Relaxed structures: Zn0.3125Cd0.6875Se/Zn0.25Cd0.4375Mg0.3125S0.3125Se0.5625Te0.125 on InP(001)

Each layer is strained to the substrate's lattice, and an alloy is one quasirandom cell.

Bulk Zn0.25Cd0.4375Mg0.3125S0.3125Se0.5625Te0.125, strained in its (001) plane (7 Cd, 5 Mg, 5 S, 9 Se, 2 Te and 4 Zn atoms), relaxed in r2SCAN+rVV10:
32
Lattice="8.3226 0 0 0 8.3226 0 0 0 11.8781" pbc="T T T"
Zn 4.085 4.228 0.707
Zn 4.008 8.245 0.69
Cd 0.003 4.231 0.766
Mg 0.229 8.132 0.753
Te 6.197 0.044 2.105
Se 6.085 4.169 2.179
S 2.175 8.256 2.195
Se 2.188 4.184 2.263
Mg 2.129 1.975 3.589
Mg 2.063 6.303 3.7
Mg 6.195 2.186 3.789
Cd 6.256 6.23 3.857
Se 0.057 2.136 5.115
Se 4.107 1.954 5.226
S 0.113 6.22 5.202
Se 4.049 6.377 5.285
Mg 0.061 4.22 6.621
Zn 4.077 0.014 6.741
Cd 4.134 4.157 6.668
Cd 0.093 8.32 6.699
Se 6.307 4.239 8.128
Se 6.13 8.27 8.062
S 2.22 0.077 8.174
Se 2.048 4.084 8.232
Zn 2.218 2.009 9.524
Cd 6.073 2.075 9.603
Cd 2.133 6.295 9.668
Cd 6.182 6.283 9.816
Te 0.112 1.99 11.028
S 0.042 6.268 11.127
Se 4.002 2.078 11.229
S 4.101 6.236 11.308

A superlattice of the two layers (24 Cd, 9 Mg, 7 S, 38 Se, 3 Te and 15 Zn atoms), relaxed in r2SCAN:
96
Lattice="8.3226 0 0 0 8.3226 0 0 0 36.0554" pbc="T T T"
Zn 4.188 0.031 0.738
Zn 8.32 4.199 0.656
Zn 8.296 8.29 0.65
Cd 4.152 4.109 0.762
Se 2.057 0.011 2
Se 6.263 0.088 2.107
Se 1.932 4.17 2.135
Se 6.371 4.067 2.185
Zn 6.275 2.059 3.624
Cd 2.04 2.046 3.668
Cd 2.053 6.297 3.66
Cd 6.254 6.259 3.682
Se 4.268 2.082 5.09
Se 8.197 2.066 5.157
Se 0.01 6.24 5.304
Se 4.135 6.241 5.264
Cd 0.004 0.043 6.832
Cd 4.127 0.06 6.806
Cd 0.009 4.103 6.842
Cd 4.13 4.102 6.816
Se 6.227 0.006 8.383
Se 6.225 4.159 8.413
Se 2.06 0.114 8.48
Se 2.072 4.035 8.51
Zn 2.044 2.057 9.992
Cd 6.271 2.066 10.001
Cd 2.028 6.25 9.993
Cd 6.266 6.262 9.988
Se 4.049 1.97 11.413
Se 0.095 2.081 11.54
Se 4.16 6.352 11.546
Se 8.291 6.24 11.676
Zn 4.141 0.043 12.929
Cd 4.193 4.115 12.928
Zn 8.303 0.04 12.972
Zn 8.297 4.12 12.973
Se 2.085 0.013 14.282
Se 6.2 0.139 14.339
Se 1.989 4.157 14.347
Se 6.33 4.043 14.475
Zn 6.212 2.047 15.936
Cd 2.124 2.08 15.924
Cd 2.112 6.255 15.897
Cd 6.211 6.299 15.886
Se 8.231 2.02 17.342
Se 4.254 2.076 17.498
Se 0.008 6.274 17.45
Se 4.154 6.228 17.573
Mg 0.215 0.017 18.871
Zn 4.183 4.141 18.934
Zn 4.076 8.314 18.916
Cd 8.294 4.114 18.952
S 2.168 0.007 20.34
Te 6.249 0.051 20.36
Se 2.196 4.152 20.408
Se 6.122 4.133 20.463
Mg 2.145 1.997 21.811
Mg 2.055 6.323 21.82
Mg 6.225 2.16 22.068
Cd 6.294 6.226 22.095
Se 0.092 2.145 23.369
S 0.161 6.216 23.418
Se 4.111 1.955 23.46
Se 4.032 6.383 23.453
Mg 0.089 4.232 24.868
Cd 4.137 4.182 24.877
Cd 0.111 8.311 24.932
Zn 4.076 8.318 24.959
Se 6.132 8.266 26.292
S 2.234 0.073 26.417
Se 6.311 4.243 26.354
Se 2.071 4.088 26.477
Zn 2.223 2.008 27.776
Cd 6.062 2.077 27.842
Cd 2.145 6.297 27.92
Cd 6.171 6.282 28.058
Te 0.11 1.977 29.27
S 0.042 6.261 29.364
Se 3.998 2.082 29.5
S 4.098 6.243 29.582
Cd 0.026 4.223 30.881
Zn 4.074 4.236 30.873
Mg 0.241 8.113 30.873
Zn 3.995 8.248 30.865
Te 6.216 0.041 32.233
Se 6.108 4.155 32.296
Se 2.166 4.21 32.444
S 2.147 8.25 32.373
Mg 2.078 1.987 33.75
Mg 6.233 2.188 33.907
Mg 2.033 6.317 33.93
Cd 6.282 6.211 33.962
Se 4.124 1.965 35.292
Se 0.026 2.091 35.337
S 0.048 6.241 35.446
Se 4.106 6.34 35.422
